Relaxed surfaces of Mg2In2O5 (Pbam)

Miller indices refer to the conventional cell with roughly a = 10.2 Å, b = 13.1 Å, c = 3.2 Å. A slab's termination, or an adsorbate's site, needn't be the most stable one. Unless it was free, the lattice is the bulk crystal's, which may come from another functional.

A (201) slab (32 In, 32 Mg and 80 O atoms), relaxed in r2SCAN with the first 54 atoms held:
144
Lattice="11.7443 0 0 0 13.0445 0 0 0 24.6855" pbc="T T F"
In 10.218 8.064 10.498
Mg 7.228 9.31 10.466
Mg 1.356 10.257 10.466
In 4.345 11.503 10.498
O 7.862 1.959 10.845
O 1.99 4.564 10.845
O 5.011 3.173 10.896
O 10.884 3.349 10.896
O 5.119 0.461 10.96
O 10.991 6.061 10.96
O 8.169 7.378 11.028
O 2.296 12.188 11.028
O 5.448 8.355 11.157
O 11.32 11.212 11.157
In 3.311 8.25 11.635
In 9.183 11.317 11.635
Mg 0.46 0 11.685
In 3.481 1.728 11.736
In 9.353 4.794 11.736
Mg 6.332 6.522 11.685
O 1.344 1.833 12.214
O 7.216 4.689 12.214
O 10.368 0.856 12.343
O 4.495 5.666 12.343
O 1.673 6.984 12.411
O 7.545 12.583 12.411
O 10.674 8.481 12.526
O 1.78 9.695 12.475
O 7.653 9.871 12.475
O 4.802 11.086 12.526
In 8.319 1.541 12.873
Mg 11.308 2.788 12.905
Mg 5.436 3.734 12.905
In 2.446 4.981 12.873
Mg 5.559 0 12.979
Mg 11.431 6.522 12.979
In 8.671 8.064 13.084
Mg 5.682 9.31 13.052
Mg 11.554 10.257 13.052
In 2.799 11.503 13.084
O 6.316 1.959 13.431
O 0.443 4.564 13.431
O 3.573 0.461 13.546
O 3.465 3.173 13.482
O 9.337 3.349 13.482
O 9.445 6.061 13.546
O 6.622 7.378 13.614
O 0.75 12.188 13.614
O 3.902 8.355 13.743
O 9.774 11.212 13.743
In 1.765 8.25 14.221
In 7.637 11.317 14.221
Mg 10.658 0 14.272
Mg 4.786 6.522 14.272
O 7.596 5.313 7.238
O 1.862 8.384 7.218
O 7.766 11.336 7.214
O 10.529 12.737 7.242
O 4.653 7.06 7.349
O 4.562 10.023 7.547
O 10.417 9.713 7.622
In 11.259 1.482 7.713
In 5.617 5.231 7.653
Mg 8.556 0.03 7.8
Mg 8.092 3.543 7.939
Mg 2.77 6.767 7.857
In 11.713 8.11 7.861
Mg 2.623 10.043 7.917
In 5.828 11.614 7.856
Mg 8.488 9.673 7.966
O 9.274 2.011 8.106
O 3.64 4.736 8.111
O 0.244 3.298 8.227
O 6.65 0.482 8.399
O 6.199 3.188 8.383
Mg 1.928 4.14 8.478
O 0.952 5.9 8.459
O 9.996 6.958 8.511
O 3.99 12.686 8.53
O 7.141 8.402 8.649
O 1.239 11.26 8.652
Mg 7.959 6.531 8.929
In 5.043 8.409 8.883
In 10.879 11.362 8.861
In 4.92 1.621 9.043
In 10.803 5.01 9.057
Mg 2.078 13.013 9.205
O 2.776 1.959 9.581
O 8.743 4.593 9.623
O 0.183 0.858 9.717
O 6.085 5.678 9.784
O 9.107 12.618 9.809
O 3.194 6.991 9.893
O 0.481 8.471 9.926
O 6.331 11.086 9.908
O 3.283 9.719 9.966
O 9.132 9.874 10.022
In 9.83 1.562 10.271
In 4.082 5.051 10.279
Mg 7.092 0.004 10.365
Mg 0.98 2.676 10.432
Mg 6.877 3.727 10.372
Mg 1.231 6.563 10.391
In 1.966 1.787 14.295
In 7.825 4.724 14.279
O 11.594 1.821 14.706
O 5.689 4.722 14.72
O 8.786 0.885 14.962
O 2.865 5.596 15.029
O 5.952 12.546 14.955
O 0.14 6.957 15.078
O 0.295 9.696 15.11
O 9.074 8.457 15.25
O 3.194 11.072 15.304
Mg 3.977 0.081 15.515
In 0.728 4.858 15.475
In 6.668 1.557 15.606
Mg 9.857 6.441 15.569
Mg 4.117 9.239 15.641
O 6.068 9.908 15.565
Mg 10.061 10.288 15.552
Mg 3.837 3.67 15.736
In 7.058 7.972 15.7
In 1.165 11.603 15.671
Mg 9.701 2.838 15.751
O 4.659 1.869 16.026
O 2.035 0.433 16.143
O 1.833 3.171 16.11
O 7.72 3.359 16.06
O 10.542 4.647 16.106
O 5.104 7.44 16.128
O 7.892 6.095 16.17
O 8.453 11.186 16.215
O 10.976 12.117 16.174
O 2.48 8.195 16.348
Mg 3.546 6.473 16.707
Mg 9.247 0.051 16.79
In 0.447 1.65 16.781
In 6.344 4.808 16.78
In 6.536 11.597 16.809
In 0.417 8.277 16.882
O 10.295 1.691 17.342
O 7.223 0.327 17.441
O 4.434 4.831 17.359
